Relaxed structures: P6/mmm LaGa2(10-12) on Pm-3m SrZrO3(100)

1 cell of LaGa2(10-12) on 2 of SrZrO3(100), with [1-210] along [010]; the film is strained by −3.4% and −4.3% in the plane and +3.3% along its normal. The learned potential PET-MAD placed the film on the substrate, for up to three pairs of terminations. DFT then relaxed up to 6 Å on each side of the interface, with the rest of the substrate held and the rest of the film rigid, and the same atoms of each slab alone.

The interface (14 Ga, 7 La, 30 O, 10 Sr and 10 Zr atoms), relaxed in r2SCAN+rVV10:
71
Lattice="4.1398 0 0 0 8.2797 0 0 0 46.08" pbc="T T F"
O 2.052 2.053 6.548
O 2.052 6.193 6.548
Sr 0.012 0.011 6.859
Sr 0.012 4.151 6.859
Zr 2.069 2.069 8.573
O 4.137 2.063 8.63
O 2.067 4.137 8.63
Zr 2.069 6.209 8.573
O 4.137 6.203 8.63
O 2.067 8.277 8.63
O 2.069 2.069 10.705
O 2.069 6.209 10.705
Sr 0 4.137 10.766
Sr 0 8.277 10.766
O 2.07 0 12.761
O 0 2.07 12.761
Zr 2.07 2.07 12.761
O 2.07 4.14 12.761
O 0 6.21 12.761
Zr 2.07 6.21 12.761
Sr 0 0 14.831
O 2.07 2.07 14.831
Sr 0 4.14 14.831
O 2.07 6.21 14.831
O 2.07 0 16.901
O 0 2.07 16.901
Zr 2.07 2.07 16.901
O 2.07 4.14 16.901
O 0 6.21 16.901
Zr 2.07 6.21 16.901
Sr 0 0 18.971
O 2.07 2.07 18.971
Sr 0 4.14 18.971
O 2.07 6.21 18.971
O 2.066 4.148 20.783
O 4.139 2.004 21.045
Zr 2.069 2.114 21.044
Zr 2.07 6.194 21.034
O 4.139 6.319 21.052
O 2.068 0.007 21.21
Sr 4.139 0.111 22.929
O 2.07 2.391 23.102
Sr 0.002 4.083 23.139
O 2.07 5.776 23.091
O 2.069 8.243 24.504
O 0 2.26 24.988
Zr 2.07 6.265 25.029
O 0 5.935 25.054
Zr 2.07 1.926 25.172
O 2.07 4.128 25.481
La 0 4.093 26.904
Ga 0.001 0.51 27.694
Ga 2.071 1.84 28.146
La 2.071 7.067 29.118
Ga 2.071 3.931 29.451
Ga 0.001 4.844 30.33
La 0.001 1.762 30.863
Ga 0.001 6.917 31.591
Ga 2.071 7.97 32.217
La 2.07 4.805 32.898
Ga 2.069 1.676 33.554
Ga 4.139 2.699 34.219
La 0.006 7.817 34.802
Ga 4.136 4.777 35.486
Ga 2.067 5.672 36.382
La 2.075 2.612 36.694
Ga 2.07 7.889 37.306
Ga 0 0.666 37.96
La 0.002 5.916 38.821
Ga 0.002 2.824 39.085
Ga 2.072 3.981 39.637

The strained slab of P6/mmm LaGa2(10-12) alone (14 Ga and 7 La atoms), relaxed in r2SCAN+rVV10:
21
Lattice="4.1398 0 0 0 8.2797 0 0 0 25.6" pbc="T T F"
La 0.007 4.106 6.564
Ga 0.008 0.668 7.06
Ga 2.078 1.956 7.319
La 2.078 7.11 8.348
Ga 2.078 3.911 8.885
Ga 0.008 4.971 9.583
La 0.01 1.863 10.258
Ga 0.008 7.005 10.876
Ga 2.078 8.027 11.525
La 2.078 4.871 12.22
Ga 2.077 1.742 12.876
Ga 0.007 2.764 13.541
La 0.014 7.883 14.124
Ga 0.005 4.842 14.808
Ga 2.076 5.738 15.704
La 2.084 2.677 16.016
Ga 2.078 7.954 16.628
Ga 0.008 0.732 17.282
La 0.01 5.981 18.143
Ga 0.011 2.889 18.407
Ga 2.08 4.046 18.96

The interface (14 Ga, 7 La, 30 O, 10 Sr and 10 Zr atoms), relaxed in r2SCAN+rVV10:
71
Lattice="4.1398 0 0 0 8.2797 0 0 0 46.08" pbc="T T F"
O 2.052 2.053 6.568
O 2.052 6.193 6.568
Sr 0.012 0.011 6.879
Sr 0.012 4.151 6.879
Zr 2.069 2.069 8.593
O 4.137 2.063 8.65
O 2.067 4.137 8.649
Zr 2.069 6.209 8.593
O 4.137 6.203 8.65
O 2.067 8.277 8.649
O 2.069 2.069 10.725
O 2.069 6.209 10.725
Sr 0 4.137 10.785
Sr 0 8.277 10.785
O 2.07 0 12.78
O 0 2.07 12.78
Zr 2.07 2.07 12.78
O 2.07 4.14 12.78
O 0 6.21 12.78
Zr 2.07 6.21 12.78
Sr 0 0 14.85
O 2.07 2.07 14.85
Sr 0 4.14 14.85
O 2.07 6.21 14.85
O 2.07 0 16.92
O 0 2.07 16.92
Zr 2.07 2.07 16.92
O 2.07 4.14 16.92
O 0 6.21 16.92
Zr 2.07 6.21 16.92
Sr 0 0 18.99
O 2.07 2.07 18.99
Sr 0 4.14 18.99
O 2.07 6.21 18.99
O 2.069 4.141 20.811
O 4.139 6.314 21.046
O 4.139 2.002 21.084
Zr 2.07 2.105 21.055
Zr 2.07 6.191 21.061
O 2.069 0.014 21.238
Sr 4.139 8.261 22.971
O 2.07 2.444 23.141
Sr 0 4.193 23.144
O 2.069 5.845 23.091
O 2.069 0.054 24.563
O 4.139 6.044 24.927
Zr 2.069 2.06 25.103
O 0 2.33 25.126
Zr 2.069 6.364 25.12
O 2.069 4.137 25.467
La 4.138 4.348 26.928
Ga 4.137 7.754 27.825
Ga 2.067 6.408 27.948
Ga 4.135 1.769 28.733
Ga 2.066 2.983 29.264
La 2.065 0.042 30.276
Ga 2.066 5.219 30.292
Ga 4.136 6.019 31.506
La 4.135 3.034 31.816
Ga 4.135 8.183 32.655
Ga 2.065 0.925 33.32
La 2.066 6.074 33.972
Ga 2.06 2.944 34.617
Ga 4.13 3.958 35.281
La 0 0.825 35.863
Ga 4.13 5.999 36.575
Ga 2.061 7.066 37.278
La 2.064 3.877 37.798
Ga 2.065 0.754 38.836
Ga 4.135 2.054 39.023
La 4.131 6.922 39.546

The strained slab of P6/mmm LaGa2(10-12) alone (14 Ga and 7 La atoms), relaxed in r2SCAN+rVV10:
21
Lattice="4.1398 0 0 0 8.2797 0 0 0 25.6" pbc="T T F"
Ga 2.061 6.934 6.434
Ga 4.131 8.081 7.069
La 4.132 5.01 7.39
Ga 4.131 1.96 8.213
Ga 2.061 3.007 8.924
La 2.062 8.227 9.491
Ga 2.062 5.137 10.022
Ga 4.132 6.067 10.851
La 4.132 3.001 11.406
Ga 4.132 8.148 12.074
Ga 2.062 0.891 12.739
La 2.063 6.039 13.391
Ga 2.057 2.91 14.036
Ga 4.127 3.923 14.7
La 4.137 0.79 15.282
Ga 4.127 5.964 15.994
Ga 2.058 7.031 16.697
La 2.061 3.842 17.217
Ga 2.062 0.719 18.255
Ga 4.132 2.019 18.442
La 4.128 6.887 18.965

The interface (14 Ga, 7 La, 30 O, 10 Sr and 10 Zr atoms), relaxed in r2SCAN+rVV10:
71
Lattice="4.1398 0 0 0 8.2797 0 0 0 46.08" pbc="T T F"
O 0.002 2.064 6.514
Zr 2.068 2.065 6.501
O 2.075 4.136 6.513
O 0.002 6.204 6.514
Zr 2.068 6.205 6.501
O 2.075 8.276 6.513
Sr 4.132 4.134 8.335
Sr 4.132 8.274 8.335
O 2.075 2.068 8.454
O 2.075 6.208 8.454
O 0.004 2.07 10.541
Zr 2.071 2.069 10.546
O 2.084 4.139 10.543
O 0.004 6.21 10.541
Zr 2.071 6.209 10.546
O 2.084 8.279 10.543
Sr 0 0 12.592
O 2.07 2.07 12.592
Sr 0 4.14 12.592
O 2.07 6.21 12.592
O 2.07 0 14.662
O 0 2.07 14.662
Zr 2.07 2.07 14.662
O 2.07 4.14 14.662
O 0 6.21 14.662
Zr 2.07 6.21 14.662
Sr 0 0 16.732
O 2.07 2.07 16.732
Sr 0 4.14 16.732
O 2.07 6.21 16.732
O 2.07 0 18.802
O 0 2.07 18.802
Zr 2.07 2.07 18.802
O 2.07 4.14 18.802
O 0 6.21 18.802
Zr 2.07 6.21 18.802
Sr 0 4.162 20.72
Sr 0 0.171 20.909
O 2.07 2.27 20.875
O 2.07 5.882 20.858
O 2.07 8.275 22.536
O 0 1.991 22.862
O 0 6.211 22.907
Zr 2.07 6.247 22.881
Zr 2.07 2.13 22.985
O 2.07 4.148 23.341
Sr 0 8.221 24.703
Sr 0 4.616 24.947
O 2.07 1.543 24.963
O 2.07 6.492 24.954
La 2.071 1.728 27.237
Ga 2.071 6.365 27.19
Ga 0.001 7.632 27.99
La 0.002 4.605 29.096
Ga 0.001 1.414 29.571
Ga 2.071 2.421 30.365
La 2.071 7.578 30.919
Ga 2.072 4.468 31.602
Ga 0.002 5.499 32.247
La 0 2.337 32.944
Ga 4.139 7.488 33.599
Ga 2.069 0.231 34.264
La 2.076 5.35 34.847
Ga 2.067 2.309 35.531
Ga 4.138 3.204 36.428
La 0.006 0.144 36.739
Ga 0 5.421 37.351
Ga 2.07 6.478 38.005
La 2.072 3.448 38.867
Ga 2.072 0.356 39.13
Ga 0.002 1.513 39.683
